Relaxed point defects in Ba3InScO5Cu2Te2 (Cmce)

Each is one defect in a periodic cell, named by the atoms that it adds and removes. Nearby atoms may have rearranged, and its site needn't be the most stable one. Unless it was free, the lattice is the bulk crystal's, which may come from another functional.

One interstitial Ba atom (Ba25Cu16In8O40Sc8Te16, charge +1, atomic moments summing to 0.5 μB), loosely relaxed in r2SCAN:
113
Lattice="12.0574 0 0 0 0 12.0579 3.0144 -14.5724 0" pbc="T T T"
Cu 7.571 -14.464 0.014
Ba 11.137 -14.354 0.368
Te 2.866 -13.133 1.434
Te 8.828 -12.493 1.426
Ba 5.909 -11.141 1.425
Ba 12.06 -11.029 1.414
Sc 3.008 -9.204 1.464
Sc 9.008 -9.242 1.471
O 3.021 -7.292 1.474
O 9.044 -7.294 1.483
Ba 6.081 -7.245 1.509
Ba 12.027 -7.203 1.474
In 3.061 -5.235 1.468
In 9.082 -5.206 1.519
Ba 12.219 -3.394 1.546
Te 3.072 -1.42 1.536
Ba 6.056 -3.4 1.551
Te 9.26 -2.214 1.817
Cu 5.665 -0.319 2.259
O 10.556 -9.464 2.945
O 13.544 -9.517 2.916
O 4.479 -9.512 2.965
O 7.499 -9.431 2.971
O 1.571 -5.04 3.031
O 4.529 -5.019 3.033
O 10.607 -5.151 3.071
O 7.543 -5.132 3.093
Cu 10.548 -0.189 3.066
Cu 1.376 -0.001 3.06
Cu 7.881 -0.584 3.357
Cu 3.792 -0.38 3.783
Te 12.021 -13.056 4.317
Te 5.968 -12.731 4.449
Ba 2.964 -11.196 4.412
Sc 12.063 -9.197 4.413
Ba 9.035 -11.145 4.453
Sc 6.003 -9.246 4.466
Ba 3.022 -7.263 4.472
Ba 9.04 -7.28 4.459
O 12.154 -7.296 4.499
O 5.937 -7.319 4.563
In 6.021 -5.25 4.594
In 12.089 -5.236 4.58
Ba 3.008 -3.396 4.572
Te 12.072 -1.592 4.61
Ba 9.061 -3.485 4.719
Te 5.941 -1.549 4.687
Cu 1.744 -0.008 5.795
O 4.532 -9.585 5.938
O 10.569 -9.459 5.897
O 13.572 -9.509 5.874
Cu 10.698 -14.565 5.997
Cu 13.429 -14.566 5.979
O 7.509 -9.505 5.956
O 7.535 -5.064 6.142
O 10.563 -5.086 6.133
O 1.54 -4.996 6.084
O 4.501 -4.969 6.087
Cu 7.373 -14.46 6.16
Te 3.099 -13.04 7.341
Ba 12.101 -11.147 7.279
Te 9.087 -12.934 7.384
In 3.036 -9.293 7.418
In 9.053 -9.308 7.447
Ba 6.034 -11.202 7.49
Ba 6.05 -7.292 7.527
Ba 12.065 -7.278 7.513
O 3.049 -7.217 7.498
O 9.041 -7.247 7.614
Sc 3.031 -5.287 7.568
Sc 9.049 -5.33 7.618
Ba 6.016 -3.338 7.608
Ba 12.072 -3.346 7.574
Te 2.958 -1.471 7.625
Te 9.045 -1.532 7.604
Cu 10.778 -0.03 8.833
Cu 7.656 -14.477 8.912
Cu 10.475 -14.484 8.931
O 10.601 -9.549 8.923
O 13.595 -9.482 8.921
O 4.565 -9.484 8.961
O 7.546 -9.527 8.99
O 1.539 -4.979 9.046
O 4.524 -4.983 9.059
O 7.552 -4.982 9.076
O 10.561 -5.001 9.073
Cu 4.344 -14.495 9.178
Te 12.233 -12.702 10.046
Ba 3.091 -11.093 10.425
Ba 9.05 -11.15 10.432
Te 6.059 -12.988 10.465
In 6.044 -9.281 10.523
In 12.085 -9.314 10.47
Ba 3.028 -7.253 10.509
O 6.015 -7.214 10.483
O 12.112 -7.234 10.457
Sc 6.047 -5.293 10.532
Sc 12.089 -5.302 10.517
Ba 3.058 -3.319 10.549
Te 6.039 -1.454 10.543
Ba 9.07 -7.286 10.577
Ba 9.059 -3.407 10.569
Te 12.054 -1.681 10.601
Cu 14.145 -14.008 11.237
Cu 4.557 -14.511 11.935
O 4.479 -9.474 12.017
O 13.617 -9.507 11.992
O 7.543 -9.442 12.027
O 10.525 -9.445 11.987
O 7.525 -5.052 12.04
O 10.644 -5.073 12.044
O 1.539 -5.015 12.007
O 4.575 -4.981 12.024

One interstitial Cu atom (Ba24Cu17In8O40Sc8Te16, charge +1), loosely relaxed in r2SCAN:
113
Lattice="12.0574 0 0 0 0 12.0579 3.0144 -14.5724 0" pbc="T T T"
O 4.459 -9.551 0.017
O 7.531 -9.545 0.016
O 13.575 -9.506 0
Cu 1.646 -0.003 0.051
Cu 10.708 -14.541 0.152
Te 2.923 -13.112 1.429
Te 8.978 -13.031 1.422
Ba 5.988 -11.218 1.485
Ba 12 -11.055 1.454
Sc 2.999 -9.225 1.513
Sc 8.998 -9.229 1.514
O 2.999 -7.296 1.517
O 8.989 -7.296 1.53
Ba 6.022 -7.239 1.512
Ba 12.043 -7.187 1.516
In 3.014 -5.217 1.486
In 9.036 -5.212 1.48
Ba 5.994 -3.364 1.524
Ba 12.096 -3.303 1.545
Te 9.019 -1.825 1.499
Te 3.078 -1.549 1.578
Cu 12.51 -14.01 1.975
Cu 7.319 -0.103 2.886
O 7.503 -9.554 2.982
O 4.502 -9.53 2.988
O 10.52 -9.5 2.993
O 13.539 -9.521 2.991
O 1.519 -5.005 3.039
O 4.518 -5.037 3.038
O 7.548 -4.992 3.041
O 10.559 -5.012 3.026
Cu 1.504 -0.032 2.971
Cu 7.633 -14.556 3.091
Cu 14.198 -14.225 3.644
Te 11.998 -13.096 4.417
Te 5.969 -13.014 4.451
Ba 9.006 -11.203 4.459
Ba 3.004 -11.145 4.482
Sc 6.021 -9.244 4.475
Sc 12.04 -9.224 4.484
O 6.045 -7.308 4.493
O 12.052 -7.293 4.517
Ba 3.017 -7.22 4.511
Ba 9.045 -7.24 4.5
In 6.044 -5.226 4.573
In 12.066 -5.21 4.578
Ba 3.067 -3.339 4.571
Ba 9.069 -3.308 4.582
Te 6.064 -1.551 4.605
Te 12.193 -1.644 4.674
O 10.562 -9.554 5.962
O 4.53 -9.51 5.974
O 7.495 -9.545 5.966
O 13.518 -9.536 5.973
Cu 4.388 -0.005 5.953
Cu 10.501 -0.017 6.046
Cu 10.608 -14.568 6.098
O 1.546 -5.01 6.086
O 4.516 -5.032 6.089
O 7.576 -5.005 6.077
O 10.536 -5.011 6.084
Cu 4.645 -14.493 6.159
Te 8.974 -13 7.427
Te 2.958 -12.979 7.468
Ba 5.997 -11.224 7.486
Ba 12.026 -11.23 7.49
In 2.995 -9.321 7.489
In 9.026 -9.337 7.475
Ba 6.019 -7.305 7.543
O 9.047 -7.256 7.535
Ba 12.048 -7.289 7.538
O 3.003 -7.241 7.573
Sc 3.021 -5.301 7.586
Sc 9.046 -5.319 7.568
Ba 6.047 -3.333 7.596
Ba 12.075 -3.346 7.616
Te 3.07 -1.507 7.634
Te 9.082 -1.508 7.62
Cu 10.403 -14.563 8.934
O 4.497 -9.563 9.028
O 10.532 -9.561 9.014
O 13.534 -9.566 9.01
O 7.51 -9.538 9.017
O 7.536 -5.04 9.047
Cu 1.367 0 8.975
Cu 7.667 -14.543 9.104
Cu 13.688 -14.533 9.104
O 1.525 -5.006 9.072
O 4.526 -5.003 9.059
O 10.556 -5.036 9.051
Te 5.951 -13.015 10.466
Te 11.975 -13.013 10.466
Ba 2.97 -11.225 10.525
Ba 8.998 -11.232 10.514
In 12.035 -9.312 10.544
Ba 2.999 -7.29 10.545
O 6.004 -7.256 10.525
Ba 9.025 -7.305 10.541
O 12.069 -7.238 10.507
Sc 6.026 -5.317 10.531
Sc 12.057 -5.303 10.534
Ba 9.048 -3.38 10.511
In 5.999 -9.338 10.566
Ba 3.045 -3.329 10.565
Te 6.093 -1.488 10.642
Te 12.109 -1.543 10.618
Cu 10.357 -0.107 11.838
Cu 7.4 -14.57 11.967
O 10.473 -9.483 12.043
O 1.472 -5.01 12.046
O 4.544 -5.029 12.033
O 7.498 -5.035 12.026
O 10.59 -5.029 12.046

One interstitial Sc atom (Ba24Cu16In8O40Sc9Te16, charge +3), loosely relaxed in r2SCAN:
113
Lattice="12.0574 0 0 0 0 12.0579 3.0144 -14.5724 0" pbc="T T T"
O 7.505 -9.45 0.01
O 7.629 -5.246 0.01
O 10.681 -4.883 0.045
O 10.536 -9.927 0.09
Cu 1.737 -0.074 0.051
O 13.301 -9.587 0.174
Te 3.031 -13.184 1.423
Te 8.832 -13.043 1.429
Ba 12.009 -12.059 1.446
Ba 5.87 -11.212 1.471
Sc 8.848 -9.384 1.507
Sc 2.944 -9.138 1.503
Sc 11.677 -9.096 1.489
O 9.747 -7.564 1.501
O 3.018 -7.177 1.471
Ba 5.898 -7.185 1.516
In 9.174 -5.428 1.496
In 3.146 -5.018 1.487
Ba 6.205 -3.344 1.538
Ba 12.07 -2.978 1.543
Ba 12.352 -6.416 1.573
Te 3.169 -1.612 1.579
Te 9.063 -1.366 1.581
O 13.291 -9.372 2.834
O 10.577 -9.885 2.903
O 4.376 -9.491 2.976
O 7.479 -9.467 2.977
O 7.659 -5.235 3.016
O 4.625 -4.966 3.03
O 10.648 -4.855 3.004
Cu 1.513 -0.087 2.974
Cu 7.296 0 2.976
O 1.589 -4.843 3.069
Cu 13.708 -14.561 3.237
Cu 4.573 -0.003 3.174
Te 5.926 -12.979 4.439
Ba 2.925 -11.229 4.429
Ba 8.968 -11.295 4.499
Sc 5.955 -9.245 4.504
O 5.918 -7.315 4.545
O 11.941 -7.268 4.48
Ba 9.091 -3.292 4.546
Te 11.963 -13.097 4.556
Sc 12.009 -9.221 4.56
Ba 3.052 -7.171 4.576
Ba 9.018 -7.219 4.621
In 6.071 -5.233 4.581
In 12.069 -5.148 4.621
Ba 3.078 -3.263 4.609
Te 6.087 -1.572 4.617
Te 12.146 -1.54 4.667
O 4.475 -9.578 5.947
O 10.496 -9.53 5.94
O 13.492 -9.509 5.929
Cu 4.379 0 5.895
O 7.456 -9.52 5.961
Cu 10.438 -0.075 6.049
O 1.548 -5.037 6.098
O 4.509 -5.029 6.086
O 7.59 -5.023 6.063
O 10.536 -4.986 6.106
Cu 4.635 -14.484 6.153
Cu 7.603 -0.074 6.19
Te 2.923 -12.937 7.429
Te 8.941 -13.043 7.451
Ba 5.969 -11.247 7.488
Ba 11.976 -11.234 7.484
In 2.977 -9.346 7.477
In 8.981 -9.314 7.482
O 3.031 -7.257 7.529
Ba 5.998 -7.3 7.547
O 9.058 -7.224 7.537
Ba 12.049 -7.218 7.548
Sc 3.036 -5.31 7.58
Sc 9.05 -5.266 7.586
Ba 6.052 -3.34 7.584
Ba 12.09 -3.312 7.602
Te 9.09 -1.627 7.641
Te 3.071 -1.493 7.609
Cu 4.382 -14.514 8.893
Cu 7.333 -0.098 8.894
O 4.463 -9.59 9.024
O 7.488 -9.529 9.026
O 13.524 -9.525 9.03
Cu 10.687 0 9.012
O 10.482 -9.53 9.052
O 1.521 -5.078 9.076
O 4.533 -5.038 9.067
O 7.566 -5.03 9.078
O 10.57 -5.048 9.09
Cu 7.604 -14.557 9.156
Te 11.956 -13.093 10.352
Te 5.927 -12.992 10.477
Ba 2.926 -11.262 10.534
Ba 8.963 -11.314 10.478
In 5.951 -9.325 10.547
In 12.008 -9.335 10.505
Ba 9.003 -7.287 10.463
Ba 3.04 -7.226 10.484
O 5.937 -7.248 10.504
Sc 6.059 -5.313 10.527
Sc 12.064 -5.275 10.528
Ba 3.067 -3.292 10.538
Ba 9.088 -3.339 10.616
Te 6.064 -1.606 10.598
Te 12.155 -1.518 10.552
O 12.016 -7.241 10.708
Cu 10.438 -0.071 11.81
Cu 4.391 -0.04 11.897
O 4.661 -4.953 12.049
Cu 7.486 -0.002 12.019
O 4.347 -9.501 12.051
O 1.546 -4.846 12.053

One interstitial In atom (Ba24Cu16In9O40Sc8Te16, charge +1), loosely relaxed in r2SCAN:
113
Lattice="12.0574 0 0 0 0 12.0579 3.0144 -14.5724 0" pbc="T T T"
O 4.497 -9.541 0.029
O 7.561 -9.505 0.025
O 10.52 -9.493 0.019
O 13.606 -9.516 0.02
In 12.048 -14.225 1.5
Te 3.123 -12.975 1.507
Te 8.952 -12.953 1.503
Ba 6.033 -11.164 1.523
Ba 12.06 -11.05 1.517
Sc 3.031 -9.243 1.534
Sc 9.037 -9.231 1.533
O 3.035 -7.319 1.526
O 9.036 -7.313 1.513
Ba 6.053 -7.245 1.521
Ba 12.023 -7.211 1.522
In 3.007 -5.252 1.471
In 9.03 -5.225 1.471
Ba 5.939 -3.414 1.497
Ba 12.108 -3.409 1.499
Te 9.048 -2.335 1.52
Te 2.991 -1.502 1.502
O 4.524 -9.542 3.019
O 7.536 -9.499 3.018
O 10.55 -9.489 3.022
O 13.581 -9.525 3.025
O 1.517 -5.035 3.026
O 4.485 -5.027 3.031
Cu 7.499 -14.571 3.065
O 7.49 -5.166 3.05
O 10.577 -5.16 3.053
Cu 1.537 -0.01 3.124
Cu 10.061 -14.174 3.472
Cu 14.008 -14.186 3.454
Te 6.047 -12.985 4.53
Ba 3.033 -11.168 4.52
Ba 9.031 -11.131 4.516
Sc 6.016 -9.253 4.51
Sc 12.074 -9.244 4.519
Ba 3.015 -7.239 4.509
Ba 9.042 -7.23 4.485
Ba 2.997 -3.325 4.543
Te 6.004 -1.654 4.528
Te 12.051 -1.627 4.541
Te 12.055 -12.964 4.604
O 5.956 -7.331 4.575
O 12.126 -7.325 4.588
In 6.004 -5.258 4.572
In 12.061 -5.254 4.575
Ba 9.027 -3.405 4.607
Cu 4.484 -14.556 5.976
Cu 7.584 -14.569 5.986
Cu 10.426 -14.564 6.018
O 4.549 -9.562 6.003
O 13.547 -9.566 5.997
O 7.503 -9.543 6
O 10.58 -9.537 5.998
O 1.525 -4.98 6.067
O 4.476 -4.986 6.06
O 7.541 -5.035 6.085
O 10.522 -5.034 6.086
Cu 10.603 -0.011 6.074
Te 3.031 -12.982 7.526
Te 9.026 -12.967 7.525
Ba 6.024 -11.24 7.519
Ba 12.055 -11.203 7.527
In 3.016 -9.313 7.499
In 9.041 -9.327 7.501
Ba 6.023 -7.315 7.543
O 9.032 -7.259 7.55
Ba 12.045 -7.29 7.545
O 3.007 -7.234 7.543
Te 3.006 -1.465 7.538
Te 9.001 -1.483 7.545
Sc 3.005 -5.293 7.562
Sc 9.027 -5.335 7.564
Ba 6.004 -3.351 7.55
Ba 12.046 -3.34 7.552
Cu 10.418 -14.569 9.04
Cu 13.636 -14.567 8.999
O 4.523 -9.568 9.026
O 13.571 -9.558 9.032
O 7.523 -9.548 9.032
O 10.551 -9.542 9.036
O 1.502 -4.985 9.029
O 4.497 -4.984 9.032
O 7.512 -5.039 9.026
O 10.546 -5.039 9.028
Cu 4.461 -14.567 9.094
Cu 7.587 -14.553 9.083
Te 6.038 -12.973 10.532
Te 12.054 -12.949 10.451
Ba 3.029 -11.17 10.539
Ba 9.032 -11.147 10.54
Ba 3.008 -7.283 10.543
O 5.953 -7.261 10.464
O 12.112 -7.256 10.46
Sc 6.005 -5.332 10.509
Sc 12.054 -5.327 10.509
Ba 9.025 -3.417 10.476
Ba 3.002 -3.35 10.523
Te 12.04 -1.634 10.546
In 6.019 -9.324 10.574
In 12.065 -9.319 10.566
Ba 9.038 -7.273 10.574
Te 5.994 -1.628 10.553
Cu 10.087 -14.174 11.597
Cu 14.012 -14.175 11.612
Cu 1.545 0 11.931
O 7.461 -5.161 11.99
O 10.6 -5.158 11.991
O 1.487 -5.049 12.012
O 4.516 -5.042 12.006
Cu 4.479 -0.002 12.003

One interstitial In atom (Ba24Cu16In9O40Sc8Te16, charge +2, atomic moments summing to 0.8 μB), loosely relaxed in r2SCAN:
113
Lattice="12.0574 0 0 0 0 12.0579 3.0144 -14.5724 0" pbc="T T T"
O 4.454 -9.525 0.032
O 7.581 -9.534 0.031
O 10.586 -9.825 0.076
O 13.51 -9.832 0.082
Te 3.128 -13.226 1.48
Te 8.921 -13.133 1.465
Ba 12.057 -12.149 1.496
Ba 6.012 -11.237 1.508
Sc 8.964 -9.255 1.538
Sc 3.069 -9.237 1.536
In 12.04 -9.158 1.537
O 2.939 -7.282 1.523
O 9.109 -7.299 1.528
Ba 6.021 -7.179 1.527
Ba 12.073 -6.273 1.533
In 9.013 -5.177 1.493
In 3.063 -5.146 1.491
Ba 6.053 -3.282 1.528
Ba 12.044 -2.941 1.528
Te 3.077 -1.565 1.558
Te 9.01 -1.4 1.564
O 10.579 -9.782 2.986
O 13.518 -9.788 2.978
O 4.491 -9.525 3
O 7.545 -9.538 3.002
O 4.541 -5.016 3.036
O 7.543 -5.002 3.036
O 10.541 -4.81 3.046
O 1.528 -4.822 3.056
Cu 7.362 -0.013 3.149
Cu 1.577 -0.083 3.152
Cu 4.556 -0.017 3.161
Cu 10.688 0.001 3.229
O 12.058 -7.286 4.45
Te 6.023 -12.978 4.515
Ba 3.007 -11.272 4.488
Ba 9.036 -11.271 4.496
Sc 6.026 -9.249 4.502
O 6.038 -7.31 4.497
Sc 12.055 -9.243 4.571
Ba 3.045 -7.2 4.555
Ba 9.019 -7.19 4.562
In 6.037 -5.214 4.578
In 12.062 -5.164 4.615
Ba 3.037 -3.295 4.587
Ba 9.041 -3.265 4.561
Te 6.014 -1.621 4.613
Te 12.03 -13.133 4.65
Te 12.101 -1.575 4.657
Cu 7.493 -14.569 5.99
O 4.539 -9.523 5.979
O 7.514 -9.525 5.981
O 10.572 -9.516 5.977
O 13.536 -9.526 5.975
Cu 4.575 -14.518 6.08
O 4.495 -5.055 6.082
O 1.542 -5.031 6.096
O 7.572 -5.029 6.075
O 10.526 -5.018 6.089
Cu 7.467 -0.074 6.164
Cu 10.595 -0.032 6.16
Te 9.002 -12.994 7.51
Te 3.03 -12.935 7.505
Ba 6.025 -11.215 7.518
Ba 12.045 -11.232 7.53
In 3.017 -9.334 7.502
In 9.033 -9.317 7.502
O 3.001 -7.251 7.559
Ba 6.029 -7.291 7.557
Ba 12.057 -7.257 7.563
O 9.051 -7.233 7.557
Sc 3.022 -5.311 7.581
Sc 9.04 -5.285 7.581
Ba 6.029 -3.362 7.577
Ba 12.078 -3.329 7.581
Te 9.059 -1.591 7.587
Te 3.036 -1.507 7.579
Cu 7.4 -0.084 8.941
Cu 4.474 -14.545 8.996
O 7.536 -9.532 9.049
Cu 10.682 -0.005 8.954
Cu 7.585 -14.554 9.087
O 4.514 -9.541 9.055
O 10.537 -9.532 9.054
O 13.568 -9.537 9.057
O 4.517 -5.052 9.067
O 1.507 -5.039 9.062
O 7.548 -5.036 9.071
O 10.558 -5.027 9.067
Te 12.043 -13.112 10.387
Te 6.015 -12.971 10.498
Ba 9.041 -11.284 10.547
In 12.052 -9.321 10.544
Ba 3.044 -7.251 10.525
Ba 9.01 -7.25 10.516
Sc 6.034 -5.294 10.542
Sc 12.06 -5.245 10.494
Ba 3.03 -3.312 10.545
Te 6.012 -1.608 10.548
Te 12.1 -1.556 10.51
Ba 3 -11.289 10.558
In 6.024 -9.325 10.586
O 6.035 -7.241 10.571
O 12.056 -7.215 10.634
Ba 9.042 -3.288 10.571
Cu 1.683 -0.082 11.95
Cu 4.402 -0.071 11.918
Cu 10.524 -0.077 11.901
Cu 7.487 -0.019 11.919
O 4.571 -5.014 12.043
O 7.507 -5.008 12.046
O 1.5 -4.843 12.036
O 10.566 -4.836 12.045

O in place of one Ba atom (Ba23Cu16In8O41Sc8Te16, charge -2), loosely relaxed in r2SCAN:
112
Lattice="12.0574 0 0 0 0 12.0579 3.0144 -14.5724 0" pbc="T T T"
O 1.38 -5.267 0.047
O 4.601 -5.272 0.044
O 7.601 -9.587 0.077
O 10.558 -9.579 0.086
O 4.542 -9.52 0.095
O 13.6 -9.529 0.088
Cu 10.708 -0.09 0.137
Cu 4.58 -0.019 0.14
In 2.988 -5.217 1.448
Ba 5.932 -3.352 1.439
Ba 12.049 -3.368 1.448
Te 2.921 -1.626 1.378
Te 8.926 -1.565 1.43
Ba 6.002 -7.239 1.501
Ba 12.075 -7.242 1.51
In 9.016 -5.222 1.463
Te 9.136 -13.078 1.602
Te 3.1 -13.047 1.61
Ba 12.101 -11.251 1.566
Ba 6.07 -11.227 1.581
Sc 9.067 -9.263 1.567
Sc 3.035 -9.245 1.588
O 9.051 -7.318 1.556
O 3.016 -7.322 1.674
Cu 13.417 -14.563 2.871
Cu 4.36 -0.034 2.866
O 10.572 -9.598 3.047
O 1.483 -4.973 3.023
O 4.478 -4.962 3.033
O 7.499 -4.989 2.993
O 10.51 -4.994 3.013
O 4.559 -9.588 3.051
O 7.585 -9.59 3.058
O 13.585 -9.6 3.053
Cu 1.669 -0.101 3.098
Cu 7.676 -0.024 3.158
Te 11.93 -1.585 4.424
Sc 6.061 -9.261 4.518
Sc 12.077 -9.266 4.517
O 6.096 -7.329 4.451
O 12.014 -7.332 4.455
Ba 9.036 -7.249 4.533
In 6.016 -5.241 4.538
In 12.018 -5.239 4.539
Ba 8.986 -3.332 4.527
Te 5.933 -1.568 4.452
Te 6.13 -13.039 4.586
Te 12.159 -13.043 4.623
Ba 3.057 -11.199 4.557
Ba 9.092 -11.239 4.561
Ba 3.005 -7.188 4.597
Ba 2.972 -3.34 4.599
Cu 4.265 -14.462 5.72
Cu 10.422 -14.564 5.903
O 7.555 -9.554 6.013
O 10.607 -9.555 6.025
O 13.562 -9.558 6.025
O 4.595 -9.55 6.035
O 4.497 -5.166 6.019
O 1.479 -5.136 6.029
O 7.539 -5.01 6.06
O 10.494 -5.001 6.053
Cu 4.75 -0.002 6.153
Cu 10.679 -0.032 6.196
O 3.055 -3.089 7.402
Te 2.831 -1.108 7.438
In 3.046 -9.3 7.543
In 9.077 -9.319 7.54
O 2.994 -7.244 7.501
Te 8.949 -1.534 7.491
Te 3.126 -13.041 7.644
Te 9.175 -12.991 7.64
Ba 6.098 -11.218 7.573
Ba 12.119 -11.233 7.585
Ba 12.122 -7.262 7.569
Ba 5.978 -7.248 7.57
O 9.047 -7.233 7.584
Sc 9.025 -5.274 7.568
Sc 2.995 -5.226 7.646
Ba 5.857 -3.372 7.558
Ba 12.138 -3.379 7.567
Cu 7.474 -14.493 9.014
O 1.403 -5.277 9
O 4.587 -5.303 9.005
O 7.51 -4.978 9.027
O 10.523 -4.963 9.034
Cu 10.513 -0.048 8.987
O 4.568 -9.564 9.069
O 7.591 -9.602 9.09
O 10.58 -9.602 9.073
O 13.593 -9.56 9.088
Cu 7.602 -0.098 9.266
Cu 4.564 -14.561 9.367
O 11.909 -7.259 10.547
Ba 3.003 -7.059 10.541
Sc 5.984 -5.321 10.529
Sc 12.069 -5.307 10.529
Ba 8.986 -3.319 10.493
Te 5.815 -1.591 10.486
Te 12.021 -1.622 10.513
Te 12.163 -13.065 10.643
Ba 9.108 -11.253 10.623
Ba 3.056 -11.18 10.636
In 6.067 -9.332 10.619
In 12.078 -9.321 10.618
O 6.19 -7.266 10.564
Ba 9.046 -7.258 10.551
Te 6.101 -12.958 10.678
Cu 7.375 -0.015 11.884
Cu 4.405 -14.567 11.978
O 7.501 -4.977 12.019
O 10.522 -4.993 12.005

O in place of one Ba atom (Ba23Cu16In8O41Sc8Te16, charge -4), loosely relaxed in r2SCAN:
112
Lattice="12.0574 0 0 0 0 12.0579 3.0144 -14.5724 0" pbc="T T T"
O 7.593 -9.546 0.05
O 7.533 -5 0.004
O 10.565 -4.95 0.002
O 10.525 -9.61 0.054
O 4.491 -9.482 0.057
O 13.57 -9.524 0.062
O 4.633 -5.265 0.076
O 1.405 -5.237 0.072
Te 3.022 -13.07 1.451
Te 9.034 -13.08 1.457
Ba 12.061 -11.276 1.502
Ba 6.032 -11.192 1.519
Sc 9.057 -9.265 1.541
Ba 6.002 -7.252 1.498
Ba 12.094 -7.24 1.497
In 3.017 -5.21 1.476
In 9.057 -5.212 1.503
Ba 5.984 -3.357 1.507
Ba 12.12 -3.333 1.509
Sc 3.007 -9.235 1.556
O 9.096 -7.313 1.583
Te 3.026 -1.561 1.568
Te 9.041 -1.557 1.604
O 2.984 -7.316 1.652
O 10.545 -9.668 2.996
O 4.523 -9.567 3.007
O 7.573 -9.61 3.006
O 13.542 -9.614 2.997
O 1.513 -4.967 3.048
O 4.534 -4.995 3.042
O 7.558 -4.976 3.039
O 10.546 -4.929 3.038
Cu 1.462 -0.029 3.062
Cu 4.57 -0.014 3.08
Cu 7.411 -0.028 3.058
Cu 10.683 -0.009 3.053
O 11.913 -7.359 4.335
Te 6.022 -12.908 4.392
O 6.179 -7.381 4.393
Te 12.065 -13.077 4.496
Ba 9.05 -11.262 4.486
Ba 3.007 -11.225 4.47
Sc 6.052 -9.313 4.488
Sc 12.033 -9.281 4.459
Ba 9.039 -7.264 4.554
Ba 3.021 -7.229 4.623
In 6.069 -5.289 4.563
In 12.027 -5.275 4.556
Ba 9.047 -3.316 4.614
Te 6.022 -1.593 4.615
Te 12.082 -1.588 4.612
Ba 3.027 -3.406 4.729
Cu 7.56 -14.452 5.865
Cu 4.438 -14.372 5.885
O 13.511 -9.564 5.946
O 4.571 -9.615 5.963
O 7.529 -9.586 5.979
O 10.544 -9.518 5.964
O 1.447 -5.401 6.024
O 4.582 -5.402 6.019
O 7.566 -4.98 6.092
O 10.515 -5.018 6.085
Cu 7.579 -0.006 6.081
Cu 10.582 -0.007 6.081
O 3.021 -3.504 7.229
Te 9.114 -12.925 7.5
Te 2.926 -12.847 7.512
Ba 6.046 -11.351 7.507
Ba 12.025 -11.176 7.506
In 3.015 -9.434 7.498
In 9.026 -9.318 7.505
O 3.034 -7.408 7.49
Ba 5.945 -7.312 7.568
Ba 12.115 -7.259 7.562
O 9.01 -7.222 7.586
Sc 9.034 -5.25 7.597
Te 9.068 -1.522 7.624
Sc 3.017 -5.366 7.66
Ba 5.654 -3.341 7.658
Ba 12.442 -3.328 7.657
Te 2.986 -0.734 7.715
O 4.548 -9.631 9.044
O 7.546 -9.623 9.039
Cu 13.699 -14.567 9.091
O 13.522 -9.554 9.062
O 10.53 -9.548 9.053
O 1.413 -5.402 9.055
O 4.613 -5.397 9.056
O 7.535 -4.96 9.087
O 10.546 -4.975 9.082
Cu 7.402 -0.02 9.091
Cu 4.238 -14.269 9.287
Cu 7.773 -14.285 9.302
Te 12.062 -13.001 10.488
Ba 9.03 -7.263 10.532
Sc 6.008 -5.347 10.548
Te 6.02 -12.805 10.613
Ba 2.988 -11.156 10.587
Ba 9.062 -11.229 10.562
In 6.04 -9.368 10.585
In 12.04 -9.325 10.598
O 6.207 -7.295 10.589
Ba 3.02 -7.093 10.56
Sc 12.076 -5.326 10.56
Ba 9.04 -3.316 10.56
Te 5.962 -1.561 10.627
Te 12.124 -1.553 10.623
O 11.863 -7.267 10.652
Cu 4.679 -14.564 12.017
Cu 10.431 -0.079 12.008
Cu 4.37 -0.002 12.003
Cu 7.655 -0.032 12.008
